Relaxed structures: Pnma Sb2S3(101) on P4mm BaTiO3(100)

1 cell of Sb2S3(101) on 4 of BaTiO3(100), with [010] along [010]; the film is strained by +3.6% and +0.8% in the plane and −1.8% along its normal. The learned potential PET-MAD placed the film on the substrate, for up to three pairs of terminations. DFT then relaxed up to 6 Å on each side of the interface, with the rest of the substrate held and the rest of the film rigid, and the same atoms of each slab alone.

The interface (20 Ba, 60 O, 36 S, 24 Sb and 20 Ti atoms), relaxed in r2SCAN+rVV10:
160
Lattice="3.9762 0 0 0 16.1516 0 0 0 57.6" pbc="T T F"
Ba 0.01 0.02 7.229
O 1.981 1.968 7.184
Ba 0.01 4.058 7.229
O 1.981 6.006 7.184
Ba 0.01 8.096 7.229
O 1.981 10.044 7.184
Ba 0.01 12.134 7.229
O 1.981 14.082 7.184
O 3.968 1.98 9.095
Ti 2.004 2.074 9.077
O 1.986 3.969 9.087
O 3.968 6.018 9.095
Ti 2.004 6.112 9.077
O 1.986 8.007 9.087
O 3.968 10.056 9.095
Ti 2.004 10.15 9.077
O 1.986 12.045 9.087
O 3.968 14.093 9.095
Ti 2.004 14.188 9.077
O 1.986 16.083 9.087
Ba 0.004 0.014 11.134
O 1.986 1.972 11.124
Ba 0.004 4.052 11.134
O 1.986 6.01 11.124
Ba 0.004 8.089 11.134
O 1.986 10.048 11.124
Ba 0.004 12.127 11.134
O 1.986 14.086 11.124
O 0 1.974 13.095
Ti 1.988 2.087 13.095
O 1.988 3.953 13.095
O 0 6.012 13.095
Ti 1.988 6.125 13.095
O 1.988 7.991 13.095
O 0 10.05 13.095
Ti 1.988 10.163 13.095
O 1.988 12.029 13.095
O 0 14.088 13.095
Ti 1.988 14.201 13.095
O 1.988 16.067 13.095
Ba 0 0.013 15.083
O 1.988 1.974 15.083
Ba 0 4.051 15.083
O 1.988 6.012 15.083
Ba 0 8.088 15.083
O 1.988 10.05 15.083
Ba 0 12.126 15.083
O 1.988 14.088 15.083
O 0 1.974 17.071
Ti 1.988 2.087 17.071
O 1.988 3.953 17.071
O 0 6.012 17.071
Ti 1.988 6.125 17.071
O 1.988 7.991 17.071
O 0 10.05 17.071
Ti 1.988 10.163 17.071
O 1.988 12.029 17.071
O 0 14.088 17.071
Ti 1.988 14.201 17.071
O 1.988 16.067 17.071
Ba 0 0.013 19.059
O 1.988 1.974 19.059
Ba 0 4.051 19.059
O 1.988 6.012 19.059
Ba 0 8.088 19.059
O 1.988 10.05 19.059
Ba 0 12.126 19.059
O 1.988 14.088 19.059
O 0.027 6.009 21.016
Ti 1.966 6.166 21.045
O 1.984 8.01 21.024
O 3.917 10.079 21.018
Ti 2.038 10.181 21.039
O 1.962 12.062 21.037
Ti 2.055 14.19 21.012
O 0.05 1.936 21.087
Ti 1.947 2.068 21.057
O 2.011 3.897 21.063
O 3.932 14.092 21.061
O 1.988 16.04 21.064
Ba 0.036 4.107 23.025
O 2.011 6.011 22.964
Ba 0.016 8.106 23.046
O 1.896 10.085 22.987
O 2.043 1.902 23.121
Ba 3.97 12.088 23.057
O 1.955 14.116 23.097
Ba 0.029 16.125 23.126
O 2.028 3.969 24.918
O 3.972 6.059 24.866
O 1.992 8.014 24.897
O 3.783 10.093 24.872
Ti 2.065 2.251 25.035
Ti 2.151 6.224 24.955
Ti 2.025 10.141 24.964
O 1.883 12.053 25.01
Ti 2.054 13.971 24.954
O 3.849 14.029 25.073
O 0.071 1.779 25.196
O 1.819 15.888 25.41
Sb 0.412 0.403 26.879
S 1.076 9.79 27.299
S 2.583 5.905 27.433
S 2.109 2.06 27.514
Sb 2.704 8.527 28.52
Sb 0.905 4.845 28.942
S 2.425 14.136 28.851
Sb 0.513 12.334 29.471
S 0.827 7.116 30.071
S 0.4 0.672 30.217
S 2.492 10.525 30.293
S 2.646 4.342 30.922
Sb 2.37 15.39 31.02
S 0.504 13.06 31.769
Sb 2.507 6.562 32.044
Sb 2.641 10.834 32.809
S 0.653 9.217 32.899
Sb 0.66 3.202 33.233
S 0.659 5.718 33.584
S 0.651 0.12 33.929
S 2.645 3.085 34.849
S 2.644 13.625 35.199
Sb 2.64 16.135 35.55
S 2.638 10.137 35.866
Sb 0.654 8.522 35.954
S 2.637 6.27 36.927
Sb 0.659 12.885 36.867
Sb 0.654 4.26 37.404
S 0.657 15.166 37.779
S 2.643 2.599 38.174
S 0.653 8.846 38.455
S 2.641 12.411 38.861
Sb 2.639 7.18 39.216
S 0.652 5.163 39.692
Sb 2.639 14.686 39.786
Sb 2.641 2.917 40.674
S 0.653 1.3 40.764
Sb 0.66 11.437 41.098
S 0.659 13.953 41.448
S 0.651 8.355 41.793
S 2.645 11.32 42.713
S 2.644 5.708 43.064
Sb 2.64 8.218 43.415
S 2.638 2.22 43.731
Sb 0.654 0.605 43.819
Sb 0.653 4.98 44.731
S 2.642 14.492 44.83
Sb 0.644 12.511 45.3
S 0.653 7.288 45.581
S 2.644 10.829 46.079
S 0.652 0.909 46.343
S 2.644 4.559 46.655
Sb 2.635 15.424 47.088
Sb 2.637 6.8 47.642
S 0.651 13.434 47.568
Sb 2.64 11.09 48.535
S 0.654 9.535 48.814
Sb 0.657 3.529 48.946
S 0.654 6.019 49.269
S 2.644 3.168 50.462

The strained slab of Pnma Sb2S3(101) alone (36 S and 24 Sb atoms), relaxed in r2SCAN+rVV10:
60
Lattice="3.9762 0 0 0 16.1516 0 0 0 38.4" pbc="T T F"
S 0.705 8.299 7.016
S 2.695 5.474 8.244
Sb 2.692 7.961 8.547
S 2.686 1.961 8.718
Sb 0.698 0.397 8.982
Sb 0.714 4.694 9.876
S 2.685 14.205 9.964
Sb 0.703 12.211 10.439
S 0.706 6.936 10.866
S 2.689 10.559 11.178
S 0.695 0.665 11.441
S 2.692 4.204 11.918
Sb 2.667 15.136 12.233
S 0.699 13.153 12.692
Sb 2.686 6.5 12.796
Sb 2.688 10.869 13.697
S 0.7 9.253 13.787
Sb 0.707 3.238 14.121
S 0.706 5.753 14.471
S 0.698 0.156 14.816
S 2.692 3.121 15.736
S 2.69 13.661 16.087
Sb 2.687 0.019 16.438
Sb 0.701 8.557 16.842
S 2.685 10.172 16.754
S 2.683 6.305 17.815
Sb 0.706 12.921 17.755
Sb 0.701 4.296 18.291
S 0.704 15.201 18.666
S 2.69 2.634 19.061
S 0.7 8.882 19.343
S 2.688 12.446 19.749
Sb 2.686 7.215 20.103
S 0.699 5.199 20.58
Sb 2.686 14.722 20.674
Sb 2.688 2.953 21.561
S 0.7 1.336 21.651
Sb 0.707 11.473 21.985
S 0.706 13.988 22.336
S 0.698 8.391 22.681
S 2.692 11.355 23.601
S 2.69 5.744 23.951
Sb 2.687 8.254 24.302
S 2.685 2.256 24.618
Sb 0.701 0.641 24.706
Sb 0.7 5.016 25.619
S 2.689 14.527 25.718
Sb 0.691 12.547 26.187
S 0.7 7.323 26.468
S 2.69 10.865 26.967
S 0.699 0.945 27.23
S 2.691 4.595 27.542
Sb 2.681 15.46 27.976
Sb 2.684 6.835 28.529
S 0.698 13.469 28.455
Sb 2.687 11.126 29.422
S 0.701 9.571 29.701
Sb 0.704 3.565 29.833
S 0.701 6.055 30.156
S 2.691 3.204 31.35

The interface (20 Ba, 60 O, 36 S, 24 Sb and 20 Ti atoms), relaxed in r2SCAN+rVV10:
160
Lattice="3.9762 0 0 0 16.1516 0 0 0 57.6" pbc="T T F"
O 0.096 1.929 6.74
O 0.096 5.967 6.74
O 0.096 10.005 6.74
O 0.096 14.043 6.74
O 2.035 3.887 6.762
O 2.035 7.925 6.762
O 2.035 11.963 6.762
O 2.035 16.001 6.762
Ti 1.912 2.096 6.872
Ti 1.912 6.134 6.872
Ti 1.912 10.172 6.872
Ti 1.912 14.21 6.872
Ba 3.957 0.009 8.673
Ba 3.957 4.047 8.673
Ba 3.957 8.084 8.673
Ba 3.957 12.122 8.673
O 2.011 1.966 8.752
O 2.011 6.004 8.752
O 2.011 10.042 8.752
O 2.011 14.08 8.752
O 0.048 1.962 10.74
O 2.007 3.935 10.742
O 0.048 6 10.74
O 2.007 7.973 10.742
O 0.048 10.038 10.74
O 2.007 12.011 10.742
O 0.048 14.076 10.74
O 2.007 16.049 10.742
Ti 1.919 2.101 10.758
Ti 1.919 6.139 10.758
Ti 1.919 10.177 10.758
Ti 1.919 14.215 10.758
Ba 0 0.013 12.726
O 1.988 1.974 12.726
Ba 0 4.051 12.726
O 1.988 6.012 12.726
Ba 0 8.088 12.726
O 1.988 10.05 12.726
Ba 0 12.126 12.726
O 1.988 14.088 12.726
O 0 1.974 14.714
Ti 1.988 2.087 14.714
O 1.988 3.953 14.714
O 0 6.012 14.714
Ti 1.988 6.125 14.714
O 1.988 7.991 14.714
O 0 10.05 14.714
Ti 1.988 10.163 14.714
O 1.988 12.029 14.714
O 0 14.088 14.714
Ti 1.988 14.201 14.714
O 1.988 16.067 14.714
Ba 0 0.013 16.702
O 1.988 1.974 16.702
Ba 0 4.051 16.702
O 1.988 6.012 16.702
Ba 0 8.088 16.702
O 1.988 10.05 16.702
Ba 0 12.126 16.702
O 1.988 14.088 16.702
O 0 1.974 18.69
Ti 1.988 2.087 18.69
O 1.988 3.953 18.69
O 0 6.012 18.69
Ti 1.988 6.125 18.69
O 1.988 7.991 18.69
O 0 10.05 18.69
Ti 1.988 10.163 18.69
O 1.988 12.029 18.69
O 0 14.088 18.69
Ti 1.988 14.201 18.69
O 1.988 16.067 18.69
O 1.981 1.972 20.639
O 1.989 6.019 20.648
O 1.992 14.084 20.646
Ba 0 0.007 20.662
Ba 0.002 4.048 20.655
Ba 0.003 8.095 20.661
O 1.992 10.054 20.659
Ba 0.003 12.125 20.669
O 3.959 1.99 22.665
Ti 2.004 2.071 22.707
O 1.987 3.987 22.673
O 0.001 6.044 22.67
Ti 1.997 6.115 22.704
O 1.993 8.018 22.688
O 0.008 10.06 22.709
Ti 1.999 10.151 22.737
O 1.993 12.039 22.709
O 0.008 14.096 22.684
Ti 1.986 14.199 22.727
O 1.986 16.091 22.689
Ba 0.011 4.071 24.545
Ba 3.971 0.041 24.621
O 1.958 1.977 24.564
O 1.99 6.028 24.592
Ba 0.01 8.08 24.568
O 2.003 10.029 24.632
Ba 0.017 12.157 24.603
O 2.001 14.082 24.589
S 3.691 2.324 27.241
S 1.701 15.395 27.804
S 1.55 11.774 28.034
Sb 3.532 10.183 28.312
Sb 1.69 1.636 28.646
S 1.597 7.807 29.327
Sb 3.909 14.387 29.393
Sb 3.572 5.84 29.878
S 3.686 0.411 30.53
S 1.608 4.199 30.677
S 3.574 10.455 30.764
S 1.667 13.835 31.404
Sb 1.569 8.753 31.607
S 3.585 6.831 32.111
Sb 1.648 16.106 32.401
Sb 1.657 4.292 33.223
S 3.645 2.675 33.313
Sb 3.652 12.812 33.647
S 3.651 15.328 33.997
S 3.643 9.731 34.342
S 1.661 12.695 35.262
S 1.66 7.084 35.612
Sb 1.656 9.594 35.964
S 1.654 3.595 36.28
Sb 3.646 1.98 36.368
Sb 3.651 6.344 37.281
S 1.652 15.88 37.34
Sb 3.646 13.871 37.817
S 3.649 8.624 38.192
S 1.659 12.209 38.587
S 3.645 2.305 38.869
S 1.657 5.869 39.275
Sb 1.655 0.638 39.629
S 3.644 14.773 40.105
Sb 1.655 8.144 40.2
Sb 1.657 12.527 41.087
S 3.645 10.91 41.177
Sb 3.652 4.896 41.511
S 3.651 7.411 41.861
S 3.643 1.814 42.207
S 1.661 4.778 43.127
S 1.66 15.319 43.477
Sb 1.656 1.677 43.828
S 1.654 11.83 44.144
Sb 3.646 10.215 44.232
Sb 3.645 14.591 45.145
S 1.658 7.95 45.244
Sb 3.636 5.97 45.713
S 3.645 0.746 45.994
S 1.659 4.288 46.493
S 3.644 10.519 46.756
S 1.66 14.169 47.068
Sb 1.651 8.883 47.502
S 3.643 6.892 47.981
Sb 1.653 0.258 48.055
Sb 1.656 4.549 48.948
S 3.646 2.994 49.227
Sb 3.649 13.139 49.359
S 3.646 15.63 49.682
S 1.66 12.778 50.876
